Relaxed point defects in Sc6WHf2C8 (P-31m)

Each is one defect in a periodic cell, named by the atoms that it adds and removes. Nearby atoms may have rearranged, and its site needn't be the most stable one. Unless it was free, the lattice is the bulk crystal's, which may come from another functional.

One interstitial He atom (C8HeHf2Sc6W), relaxed in r2SCAN with the lattice free:
18
Lattice="2.8312 4.9037 0 0 -9.8075 0 -2.8312 -4.9037 -8.0809" pbc="T T T"
C 0 -6.538 -7.973
C 0 -3.269 -7.973
He 0 0 -7.968
Sc -1.037 -8.011 -6.545
Sc -0.757 -4.904 -6.545
Sc -1.037 -1.797 -6.545
C -1.793 -9.807 -5.213
C 0.897 -1.553 -5.213
C 0.897 1.553 -5.213
W 0 0 -3.98
Hf 0 -6.538 -3.936
Hf 0 -3.269 -3.936
C -0.904 -8.242 -2.666
C -0.904 -1.565 -2.666
C 1.807 0 -2.666
Sc 0.766 -4.904 -1.345
Sc 1.033 -1.788 -1.345
Sc 1.033 1.788 -1.345
